Relaxed surfaces of TaAsO5 (Pnma)

Miller indices refer to the conventional cell with roughly a = 11.7 Å, b = 5.5 Å, c = 6.9 Å. A slab's termination, or an adsorbate's site, needn't be the most stable one. Unless it was free, the lattice is the bulk crystal's, which may come from another functional.

A (100) slab (4 As, 20 O and 4 Ta atoms), relaxed in r2SCAN:
28
Lattice="5.5077 0 0 0 6.8742 0 0 0 27.6129" pbc="T T F"
O 1.377 3.497 7.385
As 1.377 3.736 8.961
O 2.757 4.559 9.611
O 5.504 4.559 9.611
O 1.377 2.333 9.969
Ta 4.131 5.553 10.522
O 2.803 0.059 10.767
O 5.458 0.059 10.767
Ta 1.377 1.118 11.431
O 4.131 4.677 12.182
O 0.016 2.327 12.425
O 2.738 2.327 12.425
As 4.131 3.088 12.892
O 1.377 6.813 13.086
O 4.131 3.376 14.527
As 1.377 6.525 14.721
O 2.77 5.764 15.188
O 5.491 5.764 15.188
O 1.377 1.24 15.431
Ta 4.131 4.555 16.182
O 0.05 3.496 16.846
O 2.704 3.496 16.846
Ta 1.377 2.116 17.091
O 4.131 5.77 17.644
O 0.003 1.122 18.002
O 2.75 1.122 18.002
As 4.131 0.299 18.652
O 4.131 0.06 20.228
